Relaxed crystal structures

La2MnGaO6 (C2/m), relaxed in r2SCAN:
{"group": "I2/m", "cell": {"a": 5.495, "b": 5.433, "c": 8.062, "beta": 88.7}, "sites": [["Mn", "2a", 0, 0, 0], ["Ga", "2c", 0, 0, 0.5], ["La", "4i", 0.5079, 0, 0.2525], ["O", "4i", 0.0783, 0, 0.2655], ["O", "8j", 0.2443, 0.2463, -0.0434]]}

MnIn2GaO6 (P-6m2), relaxed in r2SCAN:
{"group": "P-6m2", "cell": {"a": 3.352, "c": 11.836}, "sites": [["Mn", "1c", "1/3", "2/3", 0], ["Ga", "1f", "2/3", "1/3", 0.5], ["In", "2g", 0, 0, 0.2478], ["O", "1a", 0, 0, 0], ["O", "1b", 0, 0, 0.5], ["O", "2h", "1/3", "2/3", 0.1618], ["O", "2i", "2/3", "1/3", 0.3354]]}

Sr2MnGaO6 (Fm-3m), relaxed in r2SCAN:
{"group": "Fm-3m", "cell": {"a": 7.697}, "sites": [["Sr", "8c", 0.25, 0.25, 0.25], ["Mn", "4a", 0, 0, 0], ["Ga", "4b", 0.5, 0.5, 0.5], ["O", "24e", 0.2452, 0, 0]]}

Ag2MnGaO4 (C2/m), relaxed in r2SCAN:
{"group": "C2/m", "cell": {"a": 5.321, "b": 2.933, "c": 12.678, "beta": 100.91}, "sites": [["Mn", "2a", 0, 0, 0], ["Ga", "2d", 0.5, 0, 0.5], ["Ag", "4i", 0.7311, 0, 0.2509], ["O", "4i", 0.6734, 0, 0.0831], ["O", "4i", 0.7982, 0, 0.4199]]}

MnSc2GaO6 (P-6m2), relaxed in r2SCAN:
{"group": "P-6m2", "cell": {"a": 3.321, "c": 11.513}, "sites": [["Mn", "1c", "1/3", "2/3", 0], ["Ga", "1f", "2/3", "1/3", 0.5], ["Sc", "2g", 0, 0, 0.2472], ["O", "1a", 0, 0, 0], ["O", "1b", 0, 0, 0.5], ["O", "2h", "1/3", "2/3", 0.165], ["O", "2i", "2/3", "1/3", 0.3317]]}

MnIn2GaO6 (P-6m2), relaxed in r2SCAN:
{"group": "P-6m2", "cell": {"a": 3.334, "c": 11.969}, "sites": [["Mn", "1c", "1/3", "2/3", 0], ["Ga", "1f", "2/3", "1/3", 0.5], ["In", "2g", 0, 0, 0.2493], ["O", "1e", "2/3", "1/3", 0], ["O", "1b", 0, 0, 0.5], ["O", "2h", "1/3", "2/3", 0.1617], ["O", "2i", "2/3", "1/3", 0.3367]]}

MnSc2GaO6 (R3m), relaxed in r2SCAN:
{"group": "R3m", "cell": {"a": 3.314, "c": 34.736}, "sites": [["Mn", "3a", 0, 0, 0], ["Ga", "3a", 0, 0, 0.4992], ["Sc", "3a", 0, 0, 0.7459], ["Sc", "3a", 0, 0, 0.248], ["O", "3a", 0, 0, 0.0552], ["O", "3a", 0, 0, 0.9457], ["O", "3a", 0, 0, 0.5563], ["O", "3a", 0, 0, 0.4442], ["O", "3a", 0, 0, 0.671], ["O", "3a", 0, 0, 0.1705]]}

MnIn2GaO6 (R3m), relaxed in r2SCAN:
{"group": "R3m", "cell": {"a": 3.335, "c": 35.873}, "sites": [["Mn", "3a", 0, 0, 0], ["Ga", "3a", 0, 0, 0.4989], ["In", "3a", 0, 0, 0.7486], ["In", "3a", 0, 0, 0.2501], ["O", "3a", 0, 0, 0.0534], ["O", "3a", 0, 0, 0.946], ["O", "3a", 0, 0, 0.5539], ["O", "3a", 0, 0, 0.4444], ["O", "3a", 0, 0, 0.6672], ["O", "3a", 0, 0, 0.8321]]}
